Relaxed crystal structures

Rb3CoF6 (Immm), relaxed in r2SCAN+U:
{"group": "Immm", "cell": {"a": 6.302, "b": 6.455, "c": 9.1}, "sites": [["Rb", "2a", 0, 0, 0], ["Rb", "4j", 0.5, 0, 0.2581], ["Co", "2c", 0.5, 0.5, 0], ["F", "4i", 0, 0, 0.2868], ["F", "8n", 0.2821, 0.2955, 0]]}

Rb3CoF6 (Fm-3m), no spin, relaxed in r2SCAN+U:
{"group": "Fm-3m", "cell": {"a": 8.881}, "sites": [["Rb", "4a", 0, 0, 0], ["Rb", "8c", 0.25, 0.25, 0.25], ["Co", "4b", 0.5, 0.5, 0.5], ["F", "24e", 0.2924, 0, 0]]}
